Relaxed point defects in K2GaInTe4 (I-42m)

Each is one defect in a periodic cell, named by the atoms that it adds and removes. Nearby atoms may have rearranged, and its site needn't be the most stable one. Unless it was free, the lattice is the bulk crystal's, which may come from another functional.

Te in place of one K atom (Ga6In6K11Te25, charge -1), relaxed in r2SCAN+rVV10:
48
Lattice="-8.5571 8.5571 0 8.5571 8.5571 0 4.2786 4.2786 -10.737" pbc="T T T"
In 8.544 8.593 -10.653
K 8.555 12.732 -10.706
Ga 12.786 12.807 -10.703
Te 4.105 9.081 -10.37
Te 2.946 11.324 -9.35
Te 5.81 14.332 -9.194
Te -2.805 14.27 -9.112
Te 2.809 19.896 -8.971
Te -1.468 9.999 -8.931
Te 1.302 6.94 -8.819
Te 1.505 15.576 -8.837
Te 7.23 10.005 -8.619
In 4.474 12.735 -7.276
K 4.332 8.345 -7.177
Ga -0.103 8.482 -7.231
K -0.133 12.822 -7.204
K 4.331 17.088 -7.19
In -4.228 12.845 -7.139
Ga 0.143 17.062 -7.061
K 8.602 12.81 -6.979
Te 1.501 10.037 -5.761
Te 2.806 14.202 -5.504
Te -1.496 7.108 -5.415
Te -1.401 15.618 -5.404
Te 1.568 18.559 -5.392
Te 2.812 5.686 -5.207
Te -2.815 11.349 -5.221
Te 5.773 11.346 -5.219
In 0.076 8.729 -3.714
Ga 4.161 12.83 -3.677
K -4.346 8.546 -3.618
K 4.297 8.581 -3.618
K 0.061 12.862 -3.622
In 8.571 8.581 -3.511
Ga -4.303 12.774 -3.519
K -0.029 4.334 -3.175
Te -2.953 5.78 -2.083
Te 5.729 5.732 -1.912
Te 1.515 7.237 -1.866
Te 2.785 11.356 -1.923
Te 2.799 2.812 -1.78
Te -1.499 10.134 -1.821
Te 7.052 9.989 -1.636
Te 1.444 15.623 -1.624
Ga 0.075 8.713 -0.229
In -4.185 4.245 -0.068
K -4.284 8.554 -0.07
K -0.046 12.847 -0.025

Te in place of one K atom (Ga6In6K11Te25, charge -3), loosely relaxed in r2SCAN+rVV10:
48
Lattice="-8.5571 8.5571 0 8.5571 8.5571 0 4.2786 4.2786 -10.737" pbc="T T T"
Te 5.673 5.805 -9.198
Te 5.738 14.285 -9.164
Te 2.798 19.889 -8.996
Te -1.476 9.989 -8.895
Te 2.629 11.485 -8.891
Te 1.357 6.995 -8.814
Te 1.525 15.657 -8.819
Te 7.21 10.004 -8.71
K 4.241 8.607 -7.459
In -4.129 12.82 -7.191
K -0.113 12.948 -7.22
In 4.233 12.963 -7.185
Ga -0.027 8.547 -7.139
K 8.505 12.845 -7.051
Ga 0.147 17.143 -7.114
K 4.395 17.078 -7.149
Te 1.555 10.199 -5.816
Te 7.103 7.133 -5.49
Te -1.364 7.14 -5.357
Te 1.581 18.599 -5.397
Te 2.874 5.661 -5.269
Te -2.665 11.309 -5.284
Te 5.664 11.441 -5.266
Te 2.748 14.419 -5.273
K 4.186 8.575 -3.731
K -4.142 8.536 -3.581
Ga -4.182 12.74 -3.625
K 0.044 12.807 -3.619
Ga 4.185 12.911 -3.586
In 0.017 17.104 -3.566
In 0.385 8.707 -3.494
K -0.017 4.148 -3.379
Te -2.818 5.723 -1.96
Te -2.795 14.309 -1.988
Te -5.617 11.313 -1.943
Te 2.781 11.352 -1.888
Te 6.958 9.875 -1.715
Te -1.525 10.091 -1.708
Te 1.446 15.634 -1.641
Te 1.257 6.733 -1.479
In -4.199 4.248 -0.025
In 4.288 4.29 -0.002
Te 0.165 4.47 -0.04
K 4.166 8.411 -0.01
Ga -0.193 8.496 -0.015
Ga 8.457 8.528 -0.002
K -4.28 8.578 -0.031
K -0.037 12.816 -0.013

Te in place of one K atom (Ga6In6K11Te25, charge +2, atomic moments summing to 0.6 μB), loosely relaxed in r2SCAN+rVV10:
48
Lattice="-8.5571 8.5571 0 8.5571 8.5571 0 4.2786 4.2786 -10.737" pbc="T T T"
Te 4.989 9.023 -10.4
Te 3.144 11.131 -9.262
Te 5.799 14.34 -9.152
Te 11.295 11.358 -9.034
Te -2.835 14.22 -9.047
Te 1.478 7.126 -8.863
Te 7.21 9.942 -8.898
Te -1.473 10.014 -8.894
Te 1.502 15.449 -8.788
Ga -0.054 8.522 -7.208
In 4.458 12.789 -7.217
K 4.272 17.11 -7.2
In 4.188 4.258 -7.098
K 4.229 8.358 -7.076
K -0.212 12.732 -7.096
K 8.541 12.985 -7.111
Ga -0.029 16.774 -7.08
Te 9.89 9.989 -5.682
Te 1.45 10.028 -5.603
Te -1.553 7.125 -5.469
Te 2.777 14.157 -5.429
Te 5.794 11.331 -5.255
Te -1.533 15.537 -5.336
Te 2.715 5.745 -5.203
Te -2.992 11.322 -5.133
In -0.076 8.667 -3.682
Ga 4.236 12.796 -3.652
K -4.481 8.492 -3.648
K 4.282 8.662 -3.603
In 8.507 8.656 -3.571
K 0.028 12.775 -3.584
Ga 4.168 4.338 -3.516
K -0.049 4.323 -3.422
Te -2.867 5.788 -2.059
Te 5.794 5.802 -1.99
Te 2.802 11.376 -1.887
Te 1.539 7.252 -1.799
Te -1.533 10.044 -1.689
Te 1.403 15.691 -1.694
Te 2.729 2.924 -1.646
Te 7.129 10.149 -1.638
In -4.201 4.319 -0.061
Ga 0.079 8.674 -0.118
K -4.287 8.447 -0.022
K 4.359 8.648 -0.049
Ga 8.477 8.557 -0.006
In -3.908 12.772 -0.023
K 0.059 12.883 -0.031

Te in place of one K atom (Ga6In6K11Te25, charge -2, atomic moments summing to 0.6 μB), relaxed in r2SCAN+rVV10:
48
Lattice="-8.5571 8.5571 0 8.5571 8.5571 0 4.2786 4.2786 -10.737" pbc="T T T"
K 8.508 12.731 -10.723
Ga 4.111 12.823 -10.662
Te 5.683 5.829 -9.214
Te 5.747 14.311 -9.123
Te 2.815 19.915 -9.001
Te -1.466 10.002 -8.889
Te 2.65 11.491 -8.88
Te 1.391 7.015 -8.814
Te 1.532 15.655 -8.84
Te 7.228 10.015 -8.72
K 4.249 8.643 -7.474
Ga -0.05 8.518 -7.163
In -4.17 12.889 -7.207
K -0.08 12.932 -7.203
In 4.239 12.969 -7.15
K 4.35 17.104 -7.161
K 8.549 12.835 -7.057
Ga 0.148 17.133 -7.128
Te 1.495 10.074 -5.675
Te 7.111 7.131 -5.506
Te -1.433 7.086 -5.405
Te 1.578 18.586 -5.418
Te -2.698 11.347 -5.339
Te 5.663 11.418 -5.268
Te 2.859 5.683 -5.249
Te 2.74 14.393 -5.246
K 4.242 8.558 -3.717
K -4.173 8.553 -3.597
Ga -4.176 12.755 -3.629
K 0.028 12.793 -3.605
Ga 4.176 12.871 -3.587
In 0.025 17.092 -3.577
In 0.193 8.567 -3.531
K -0.016 4.119 -3.421
Te -2.85 5.732 -1.993
Te -2.785 14.307 -1.982
Te -5.584 11.305 -1.949
Te 2.782 11.33 -1.869
Te 6.98 9.894 -1.731
Te -1.48 10.04 -1.691
Te 1.455 15.632 -1.644
Te 1.283 6.814 -1.406
Te 0.176 4.529 -0.123
In -4.195 4.257 -0.027
In 4.29 4.296 -0.005
Ga 8.476 8.541 -0.023
K -4.289 8.566 -0.026
K -0.021 12.832 -0.012

Te in place of one Ga atom (Ga5In6K12Te25, charge +1), relaxed in r2SCAN+rVV10:
48
Lattice="-8.5571 8.5571 0 8.5571 8.5571 0 4.2786 4.2786 -10.737" pbc="T T T"
In 0.04 8.6 -10.694
K 4.231 8.561 -10.734
Ga 4.254 12.812 -10.701
K 8.582 12.828 -10.726
K 4.275 17.138 -10.735
Te 5.759 14.308 -9.098
Te 2.815 11.366 -8.978
Te 5.857 5.863 -8.885
Te 7.077 10.032 -8.903
Te 1.476 15.632 -8.893
Te 1.46 7.083 -8.795
Te -1.482 10.036 -8.809
Te 11.256 11.272 -8.734
Ga 8.538 8.543 -7.28
Ga -0.031 8.543 -7.13
K 4.254 8.635 -7.135
K 0.075 12.814 -7.139
In -4.233 12.876 -7.057
In 4.317 12.871 -7.128
K 8.435 12.895 -7.138
K 4.335 16.998 -7.144
Te 10.064 10.07 -5.712
Te 7.078 7.081 -5.598
Te 1.465 10.021 -5.509
Te -1.465 7.094 -5.404
Te 2.804 5.749 -5.215
Te -2.805 11.356 -5.212
Te 5.725 11.357 -5.164
Te 2.795 14.289 -5.187
In 0.036 17.14 -3.784
K 0.05 4.321 -3.591
K 4.181 8.532 -3.59
K -4.222 8.607 -3.599
K -0.02 12.724 -3.597
Ga -4.295 12.816 -3.554
In 0.034 8.581 -3.542
Ga 4.25 12.819 -3.519
Te 6.982 10.09 -1.956
Te -2.78 14.33 -1.967
Te 1.574 15.51 -2.024
Te -2.802 5.757 -1.924
Te -5.758 11.349 -1.86
Te 2.815 11.372 -1.799
Te 1.452 7.083 -1.629
Te -1.471 10.007 -1.639
Te 0.022 17.066 -0.059
K -4.268 8.514 -0.004
In -4.238 12.867 -0.044

Te in place of one Ga atom (Ga5In6K12Te25, charge +2, atomic moments summing to 0.6 μB), relaxed in r2SCAN+rVV10:
48
Lattice="-8.5571 8.5571 0 8.5571 8.5571 0 4.2786 4.2786 -10.737" pbc="T T T"
K 8.595 12.84 -10.713
K 4.285 17.159 -10.704
In 0.046 8.596 -10.632
Ga 4.269 12.818 -10.643
Te -2.827 14.283 -9.17
Te 5.775 14.33 -9.05
Te 7.045 10.011 -8.945
Te 2.841 11.394 -8.89
Te 1.457 15.607 -8.92
Te 1.47 7.075 -8.754
Te -1.47 10.047 -8.769
Te 11.21 11.217 -8.688
Ga 8.511 8.527 -7.343
Ga -0.019 8.548 -7.088
K 4.257 8.63 -7.13
K 0.081 12.825 -7.12
In -4.239 12.863 -7.103
In 4.36 12.914 -7.065
K 8.399 12.899 -7.125
K 4.35 16.971 -7.127
Te 10.086 10.092 -5.828
Te 7.051 7.068 -5.655
Te 1.472 10.03 -5.47
Te -1.452 7.105 -5.363
Te 2.832 5.766 -5.268
Te -2.773 11.387 -5.262
Te 5.721 11.328 -5.017
Te 2.78 14.287 -5.04
In 0.027 17.137 -3.902
K 0.111 4.402 -3.59
K 4.115 8.51 -3.559
K -4.127 8.663 -3.586
K -0.041 12.676 -3.553
Ga -4.265 12.843 -3.602
In 0.044 8.597 -3.494
Ga 4.229 12.795 -3.398
Te 1.616 15.553 -2.167
Te 6.998 10.149 -2.148
Te 5.8 5.799 -1.972
Te -2.795 5.752 -1.866
Te -5.73 11.366 -1.924
Te 2.79 11.357 -1.707
Te 1.454 7.09 -1.579
Te -1.453 10.015 -1.577
Te -0.11 16.973 -0.167
In -4.233 12.867 -0.081
K -0.079 4.293 -0.014
K -4.244 8.476 -0.013

Te in place of one In atom (Ga6In5K12Te25, charge +3), relaxed in r2SCAN+rVV10:
48
Lattice="-8.5571 8.5571 0 8.5571 8.5571 0 4.2786 4.2786 -10.737" pbc="T T T"
In -0.009 8.608 -10.73
In 8.585 8.634 -10.691
Ga 4.732 12.319 -10.362
Te 5.876 5.981 -9.587
Te 5.735 14.329 -9.136
Te 2.835 11.315 -8.961
Te 11.503 11.583 -8.941
Te 1.432 7.089 -8.816
Te -1.492 10.041 -8.768
Te 7.097 10.096 -8.847
Te 1.481 15.684 -8.843
Ga 8.514 8.536 -7.181
K 4.301 8.571 -7.22
K 0.067 12.834 -7.153
Te -3.945 12.958 -7.216
Ga -0.032 8.525 -7.128
In 4.307 12.907 -7.097
K 8.476 12.859 -7.149
K 4.288 17.095 -7.089
Te 7.026 7.03 -5.544
Te 1.49 9.975 -5.51
Te 9.982 10.017 -5.543
Te -1.465 7.049 -5.414
Te 2.92 5.568 -5.315
Te 5.703 11.356 -5.251
Te 2.773 14.301 -5.263
Te -2.63 11.106 -4.657
In 8.517 8.523 -3.655
K -0.072 4.174 -3.587
In 0.006 8.569 -3.58
K 4.233 8.6 -3.624
Ga 4.207 12.798 -3.576
K 0.12 12.931 -3.573
K -4.527 8.439 -3.53
Ga -4.173 12.873 -3.475
Te -1.729 10.244 -2.135
Te -2.856 5.753 -1.976
Te 5.742 5.839 -1.882
Te 1.474 7.011 -1.752
Te 6.98 10.011 -1.807
Te 2.762 11.376 -1.829
Te 1.387 15.621 -1.691
Te 2.633 2.744 -1.574
Ga 8.507 8.644 -0.193
K -0.261 4.334 -0.082
K -4.138 8.453 -0.032
K 4.289 8.641 -0.018
K -0.034 12.838 -0.004

Te in place of one In atom (Ga6In5K12Te25, charge +2, atomic moments summing to 0.6 μB), loosely relaxed in r2SCAN+rVV10:
48
Lattice="-8.5571 8.5571 0 8.5571 8.5571 0 4.2786 4.2786 -10.737" pbc="T T T"
In 8.583 8.615 -10.666
Ga 4.696 12.337 -10.41
Te -2.679 14.386 -9.35
Te 5.745 14.311 -9.145
Te 2.834 11.291 -8.977
Te 11.441 11.45 -8.999
Te 1.458 7.06 -8.861
Te -1.468 10.005 -8.841
Te 7.075 10.062 -8.81
Te 1.468 15.67 -8.796
Te 4.36 4.46 -7.173
Ga -0.018 8.507 -7.185
K 4.287 8.498 -7.179
K -0.049 12.817 -7.159
Ga 8.519 8.542 -7.133
In 4.306 12.886 -7.122
K 8.531 12.865 -7.146
K 4.305 17.147 -7.124
Te 1.488 9.99 -5.57
Te -1.482 7.057 -5.476
Te 7.046 7.065 -5.471
Te 10.008 10.038 -5.528
Te 5.714 11.354 -5.267
Te 2.785 14.3 -5.289
Te 2.769 5.715 -5.062
Te -2.693 11.258 -4.774
K -0.078 4.172 -3.583
K -4.469 8.466 -3.583
In -0.019 8.599 -3.649
K 4.279 8.623 -3.594
Ga 4.224 12.807 -3.597
K 0.117 12.961 -3.589
In 0.004 17.11 -3.607
Ga 4.257 4.295 -3.378
Te -1.722 10.28 -2.226
Te -2.827 5.751 -1.993
Te 2.779 11.365 -1.867
Te 5.755 5.824 -1.833
Te 1.455 7.047 -1.803
Te 2.747 2.799 -1.719
Te 7.045 10.011 -1.732
Te 1.441 15.635 -1.668
K -0.117 4.282 -0.056
K -4.114 8.51 -0.061
Ga 8.549 8.601 -0.104
In -4.253 4.299 -0.027
K 4.299 8.595 -0.021
K -0.039 12.789 -0.046

K in place of one Te atom (Ga6In6K13Te23, charge +1), relaxed in r2SCAN+rVV10:
48
Lattice="-8.5571 8.5571 0 8.5571 8.5571 0 4.2786 4.2786 -10.737" pbc="T T T"
Ga 4.293 12.848 -10.699
K 8.536 12.798 -10.721
K 4.245 17.083 -10.721
Ga 3.99 21.093 -10.442
K 6.366 6.37 -9.548
Te 5.787 14.336 -9.082
Te 6.966 9.836 -8.87
Te 2.872 11.422 -8.923
Te 1.275 15.52 -8.865
Te 2.469 19.578 -8.933
Te 1.494 7.117 -8.819
Te -1.434 10.048 -8.821
In 4.334 4.332 -7.571
K 8.497 12.811 -7.154
K 4.256 17.046 -7.153
Ga 8.481 8.484 -7.11
Ga 0.001 8.554 -7.127
In 4.378 12.924 -7.083
K 4.2 8.646 -7.017
K 0.099 12.751 -7.014
Te 2.834 5.718 -5.462
Te 1.474 10.019 -5.465
Te -2.837 11.39 -5.457
Te 1.413 18.52 -5.504
Te -1.463 7.093 -5.439
Te -1.489 15.62 -5.344
Te 5.754 11.348 -5.194
Te 2.797 14.306 -5.203
Ga 4.315 4.315 -3.791
K 0.083 4.293 -3.628
K -4.256 8.644 -3.624
In 0.013 8.558 -3.552
K 0.005 12.751 -3.551
Ga 4.208 12.764 -3.572
K 4.209 8.562 -3.548
In 0.042 17.139 -3.431
Te -2.763 14.345 -2.092
Te 2.889 2.893 -2.003
Te -2.831 5.724 -2.023
Te 2.795 11.351 -1.812
Te 1.465 7.092 -1.639
Te -1.458 10.016 -1.648
Te 7.167 9.988 -1.413
Te 1.444 15.706 -1.406
K -0.247 4.535 -0.088
K -4.019 8.305 -0.08
In -4.142 12.968 -0.108
In -4.244 4.308 -0.001

K in place of one Te atom (Ga6In6K13Te23, charge +3), loosely relaxed in r2SCAN+rVV10:
48
Lattice="-8.5571 8.5571 0 8.5571 8.5571 0 4.2786 4.2786 -10.737" pbc="T T T"
In 0.08 8.636 -10.714
Ga 4.32 12.872 -10.71
K 8.469 12.934 -10.705
K 4.383 17.022 -10.704
In 0.082 17.187 -10.705
K 5.489 5.506 -9.696
Te 5.804 14.353 -9.081
Te 2.629 19.739 -9.041
Te 2.888 11.447 -8.944
Te 1.555 7.14 -8.808
Te 6.994 9.915 -8.85
Te -1.422 10.112 -8.814
Te 1.355 15.542 -8.84
Ga 8.493 8.495 -7.213
K 8.394 12.913 -7.183
K 4.345 16.93 -7.181
Ga 0.058 8.62 -7.126
In 4.387 12.93 -7.093
K 4.261 8.736 -7.023
K 0.172 12.806 -7.018
In -4.97 12.11 -6.648
Te 10.072 10.077 -5.671
Te 1.523 10.074 -5.464
Te -1.404 7.154 -5.45
Te -1.4 15.706 -5.358
Te 2.86 5.828 -5.272
Te -2.722 11.391 -5.228
Te 5.797 11.403 -5.2
Te 2.852 14.342 -5.209
K 0.066 4.392 -3.618
Ga 4.343 4.351 -3.628
K -4.173 8.609 -3.605
Ga 4.27 12.823 -3.559
In 0.156 17.253 -3.586
In 0.064 8.611 -3.549
K 4.294 8.674 -3.518
K 0.133 12.837 -3.514
Te -2.781 5.77 -1.982
Te 2.918 2.924 -1.913
Te -2.69 14.408 -1.867
Te 2.855 11.406 -1.802
Te 1.522 7.137 -1.658
Te -1.411 10.07 -1.659
Te 7.137 10.044 -1.627
Te 1.497 15.689 -1.61
Ga -0.884 16.229 -0.708
K -0.149 4.592 -0.071
K -3.968 8.407 -0.066

K in place of one Te atom (Ga6In6K13Te23, charge -1), relaxed in r2SCAN+rVV10:
48
Lattice="-8.5571 8.5571 0 8.5571 8.5571 0 4.2786 4.2786 -10.737" pbc="T T T"
Ga 4.279 12.833 -10.71
K 8.656 12.797 -10.733
Ga -4.118 12.903 -10.59
K 6.481 6.515 -9.151
Te 5.791 14.34 -9.128
Te 2.82 11.393 -8.986
Te 2.718 19.817 -8.985
Te 7.007 9.927 -8.854
Te 1.498 7.112 -8.819
Te -1.441 10.051 -8.836
Te 1.356 15.56 -8.841
In 4.469 4.487 -7.361
K 8.607 12.811 -7.169
K 4.258 17.147 -7.176
Ga 8.528 8.539 -7.116
Ga -0.006 8.554 -7.145
In 4.349 12.916 -7.137
K 4.162 8.6 -7.001
K 0.034 12.72 -7.006
Te -1.479 7.074 -5.469
Te 7.053 7.06 -5.451
Te 1.454 10.009 -5.453
Te 1.449 18.559 -5.54
Te 2.778 14.284 -5.251
Te 2.72 5.724 -5.171
Te -2.83 11.275 -5.188
Te 5.73 11.345 -5.248
Ga -4.295 12.806 -3.658
K 0.017 4.185 -3.604
K -4.356 8.576 -3.61
Ga 4.204 12.764 -3.6
In -0.024 8.527 -3.549
K 4.231 8.548 -3.54
K -0.016 12.753 -3.545
In 0.036 17.136 -3.501
Te -2.82 5.735 -2.031
Te -2.773 14.328 -2.039
Te 6.997 10.046 -1.759
Te 2.802 11.343 -1.808
Te -5.737 11.374 -1.816
Te 1.515 15.486 -1.817
Te 1.45 7.076 -1.64
Te -1.481 9.999 -1.644
K -0.22 4.39 -0.129
K -4.2 8.337 -0.131
In -4.139 12.968 -0.061
In -4.229 4.317 -0.014
K -0.028 12.913 -0.002

K in place of one Te atom (Ga6In6K13Te23, charge +2, atomic moments summing to 0.5 μB), relaxed in r2SCAN+rVV10:
48
Lattice="-8.5571 8.5571 0 8.5571 8.5571 0 4.2786 4.2786 -10.737" pbc="T T T"
In 0.054 8.609 -10.713
Ga 4.305 12.86 -10.671
K 8.477 12.882 -10.66
K 4.329 17.026 -10.66
In 0.09 17.198 -10.683
K -2.93 14.179 -10.113
Te 5.803 14.35 -9.052
Te 2.878 11.435 -8.897
Te 2.708 19.816 -8.901
Te 1.532 7.135 -8.801
Te 6.993 9.909 -8.823
Te -1.428 10.093 -8.812
Te 1.343 15.542 -8.813
Ga 8.492 8.498 -7.133
Ga 0.048 8.614 -7.118
In -4.199 12.893 -7.134
In 4.39 12.935 -7.068
K 8.486 12.879 -7.135
K 4.314 17.033 -7.136
K 4.262 8.656 -7.011
K 0.103 12.811 -7.007
Te 1.488 18.599 -5.612
Te 1.52 10.07 -5.463
Te -1.412 7.15 -5.428
Te -1.474 15.626 -5.376
Te 2.814 5.806 -5.231
Te -2.743 11.359 -5.213
Te 5.778 11.381 -5.188
Te 2.831 14.326 -5.195
Ga 4.308 4.308 -3.703
K 0.053 4.324 -3.599
K -4.234 8.605 -3.596
Ga 4.232 12.785 -3.555
In 0.1 17.195 -3.634
In 0.066 8.612 -3.534
K 4.256 8.62 -3.513
K 0.074 12.803 -3.511
Te -2.811 5.743 -1.989
Te 2.929 2.936 -1.919
Te -2.713 14.388 -1.855
Te 2.821 11.371 -1.788
Te 1.494 7.126 -1.624
Te -1.424 10.045 -1.631
Te 7.089 9.976 -1.644
Te 1.432 15.634 -1.633
Ga -0.936 16.171 -0.63
K -0.199 4.59 -0.041
K -3.964 8.357 -0.041

K in place of one In atom (Ga6In5K13Te24, charge -1, atomic moments summing to 0.6 μB), relaxed in r2SCAN+rVV10:
48
Lattice="-8.5571 8.5571 0 8.5571 8.5571 0 4.2786 4.2786 -10.737" pbc="T T T"
In 0.029 8.591 -10.734
In 8.569 8.568 -10.712
Ga 4.255 12.807 -10.669
Te 5.855 5.87 -9.479
Te 11.225 11.238 -9.492
Te 5.764 14.314 -9.045
Te 2.791 11.345 -8.94
Te 1.454 7.084 -8.823
Te -1.48 10.017 -8.822
Te 7.066 10.009 -8.808
Te 1.451 15.627 -8.8
Ga 8.524 8.532 -7.158
K -4.271 12.781 -7.214
K 4.271 8.446 -7.149
Ga -0.021 8.541 -7.133
K -0.092 12.829 -7.148
In 4.309 12.854 -7.135
K 8.608 12.856 -7.15
K 4.3 17.142 -7.147
Te 1.486 18.593 -5.574
Te 7.068 7.067 -5.469
Te 1.475 10.03 -5.519
Te -1.463 7.092 -5.417
Te 5.744 11.359 -5.24
Te 2.808 14.295 -5.247
Te 2.711 5.885 -4.978
Te -2.653 11.244 -4.944
Ga -4.274 12.834 -3.658
K 0.034 4.255 -3.559
K -4.306 8.578 -3.554
Ga 4.263 12.818 -3.584
In 0.031 17.135 -3.63
In 0.032 8.592 -3.536
K 4.281 8.567 -3.547
K 0.014 12.841 -3.542
Te -2.806 5.75 -1.963
Te 2.84 2.843 -1.854
Te 2.814 11.377 -1.863
Te 7.078 10.039 -1.778
Te -2.794 14.315 -1.849
Te 1.475 15.635 -1.756
Te 1.437 7.097 -1.596
Te -1.456 9.99 -1.588
Ga 8.55 8.566 -0.091
K -0.059 4.33 -0.024
K -4.238 8.501 -0.019
K 4.216 8.597 -0.031
K 0.036 12.774 -0.02

Ga in place of one Te atom (Ga7In6K12Te23, charge +1), relaxed in r2SCAN+rVV10:
48
Lattice="-8.5571 8.5571 0 8.5571 8.5571 0 4.2786 4.2786 -10.737" pbc="T T T"
Ga 4.282 12.838 -10.722
In 0.021 17.13 -10.729
Ga 5.17 5.232 -9.145
Te 5.791 14.338 -9.123
Te 2.84 11.395 -9
Te 2.99 20.102 -9.028
Te 1.541 7.124 -8.832
Te 7.053 9.989 -8.845
Te -1.42 10.088 -8.833
Te 1.435 15.608 -8.84
In 4.357 12.898 -7.165
K 8.556 12.879 -7.168
Ga -0.038 17.074 -7.197
K 4.328 17.101 -7.174
Ga 0.05 8.599 -7.14
K 4.269 8.633 -7.083
K 0.087 12.821 -7.082
In -4.124 12.972 -6.803
Te 1.485 18.592 -5.63
Te -1.425 7.129 -5.474
Te 1.507 10.06 -5.488
Te -1.5 15.602 -5.508
Te 5.75 11.378 -5.253
Te 2.834 14.298 -5.259
Te 2.755 5.737 -5.067
Te -2.804 11.299 -5.063
In 0.034 17.137 -3.733
K 0.002 4.233 -3.599
K -4.315 8.55 -3.597
In 0.037 8.587 -3.56
K 4.235 8.567 -3.561
K 0.025 12.792 -3.555
Ga 4.268 12.818 -3.581
Ga -4.324 12.779 -3.433
Te -2.773 5.777 -1.994
Te 7.019 10.023 -1.869
Te -2.802 14.308 -1.903
Te -5.797 11.313 -1.77
Te 2.848 11.401 -1.811
Te 1.47 15.59 -1.841
Te 1.465 7.094 -1.652
Te -1.451 10.026 -1.658
Ga 8.431 8.45 -0.377
K -0.044 4.338 -0.062
K -4.209 8.509 -0.059
In -4.183 4.364 -0.007
K 4.31 8.543 -0.003
K -0.001 12.867 -0.001

Ga in place of one Te atom (Ga7In6K12Te23, charge +3), relaxed in r2SCAN+rVV10:
48
Lattice="-8.5571 8.5571 0 8.5571 8.5571 0 4.2786 4.2786 -10.737" pbc="T T T"
K 4.294 8.645 -10.725
In 8.638 8.656 -10.674
Ga 4.286 12.867 -10.713
K 8.419 12.949 -10.71
K 4.376 17.018 -10.726
Ga -2.986 12.468 -9.404
Te 5.764 14.351 -9.078
Te 2.657 19.754 -9.055
Te 2.853 11.41 -8.989
Te 1.487 7.144 -8.807
Te 7.072 10.021 -8.815
Te -1.435 10.078 -8.839
Te 1.448 15.647 -8.813
Ga 8.554 8.571 -7.174
K 8.375 12.942 -7.155
K 4.359 16.966 -7.158
Ga 0.068 8.571 -7.072
K 4.324 8.654 -7.088
K 0.11 12.902 -7.085
In 4.324 12.907 -7.121
In 3.7 3.834 -6.79
Te 10.138 10.151 -5.642
Te 1.521 10.098 -5.51
Te -1.424 7.176 -5.405
Te 7.193 7.193 -5.344
Te -2.747 11.452 -5.28
Te 2.818 5.902 -5.234
Te 5.773 11.422 -5.219
Te 2.844 14.368 -5.214
K 0.055 4.408 -3.592
Ga 4.318 4.384 -3.636
K -4.182 8.647 -3.602
In 8.687 8.825 -3.61
K 0.121 12.858 -3.553
Ga 4.287 12.875 -3.569
In 0.095 8.65 -3.543
K 4.287 8.684 -3.545
Te -2.766 5.809 -1.958
Te 2.945 2.968 -1.91
Te -2.663 14.405 -1.857
Te 2.842 11.434 -1.842
Te 1.498 7.129 -1.651
Te -1.409 10.093 -1.678
Te 7.048 10.135 -1.691
Te 1.447 15.755 -1.569
Ga 7.568 7.795 -0.762
In -4.18 4.348 -0.032
K -4.029 8.598 -0.048

Ga in place of one Te atom (Ga7In6K12Te23, charge -1), loosely relaxed in r2SCAN+rVV10:
48
Lattice="-8.5571 8.5571 0 8.5571 8.5571 0 4.2786 4.2786 -10.737" pbc="T T T"
In 8.575 8.641 -10.711
K 8.73 12.759 -10.7
Ga 4.273 12.863 -10.716
K 4.197 17.071 -10.731
Ga -3.901 12.374 -10.591
Ga 5.36 6.118 -9.919
Te 5.805 14.335 -9.11
Te 2.776 11.471 -8.976
Te -1.458 10.021 -8.857
Te 2.863 19.797 -8.935
Te 1.494 7.116 -8.797
Te 7.072 10.051 -8.781
Te 1.31 15.583 -8.784
In 4.542 4.669 -7.382
Ga -0.017 8.549 -7.151
K 4.317 8.475 -7.163
Ga 8.478 8.536 -7.082
K -0.089 12.835 -7.084
K 8.652 12.831 -7.13
In 4.348 12.918 -7.142
K 4.261 17.111 -7.149
Te 1.482 10.036 -5.538
Te 1.45 18.545 -5.483
Te -1.471 7.093 -5.439
Te 7.053 7.098 -5.344
Te -2.888 11.38 -5.287
Te 2.789 14.271 -5.252
Te 2.763 5.716 -5.194
Te 5.742 11.359 -5.244
Ga 4.222 4.223 -3.612
K 4.28 8.545 -3.568
K -4.314 8.632 -3.597
In 0.023 8.592 -3.588
K -0.065 12.684 -3.588
Ga 4.238 12.784 -3.589
K 0.026 4.185 -3.546
In 0.051 17.123 -3.451
Te -2.816 5.764 -2.011
Te -2.815 14.275 -1.975
Te 1.536 15.315 -1.891
Te 2.875 11.31 -1.821
Te 2.759 2.807 -1.739
Te 1.493 7.162 -1.663
Te -1.502 9.994 -1.667
Te 7.314 10.002 -1.41
In -4.201 4.314 -0.007
K -0.135 4.655 -0.045
K -4.373 8.483 -0.044

Ga in place of one Te atom (Ga7In6K12Te23, charge +2, atomic moments summing to 0.6 μB), loosely relaxed in r2SCAN+rVV10:
48
Lattice="-8.5571 8.5571 0 8.5571 8.5571 0 4.2786 4.2786 -10.737" pbc="T T T"
Ga 4.315 12.838 -10.704
K 0.086 12.852 -10.723
K 8.473 12.855 -10.705
K 4.368 17.008 -10.683
In 0.11 17.186 -10.665
Ga 3.887 5.531 -9.532
Te 5.809 14.321 -9.069
Te 2.861 11.399 -8.983
Te 11.311 11.388 -8.952
Te 1.51 7.109 -8.825
Te 7.083 9.981 -8.806
Te -1.393 10.051 -8.816
Te 1.479 15.629 -8.794
Ga 0.019 8.62 -7.07
K 4.331 8.607 -7.09
K 0.14 12.848 -7.07
In 4.372 12.874 -7.122
K 8.503 12.885 -7.127
In -3.98 12.983 -7.067
Ga 0.015 17.105 -7.141
K 4.374 17.063 -7.132
Te 1.556 18.642 -5.591
Te 1.559 10.06 -5.501
Te -1.397 7.132 -5.407
Te -1.415 15.652 -5.415
Te 2.86 5.78 -5.215
Te -2.67 11.365 -5.168
Te 5.799 11.37 -5.212
Te 2.882 14.323 -5.227
In 0.194 17.166 -3.661
K 0.081 4.303 -3.592
K -4.207 8.605 -3.581
K 4.279 8.595 -3.56
Ga -4.266 12.801 -3.649
Ga 4.308 12.822 -3.568
In 0.101 8.627 -3.541
K 0.126 12.82 -3.533
Te -2.754 5.783 -1.965
Te -2.714 14.369 -1.88
Te 2.879 11.377 -1.827
Te -5.638 11.455 -1.845
Te 1.514 7.112 -1.655
Te 7.093 9.951 -1.706
Te 1.491 15.607 -1.668
Te -1.413 10.042 -1.648
Ga -0.881 16.1 -0.727
In -4.198 4.363 -0.029
K 0.027 4.459 -0.041
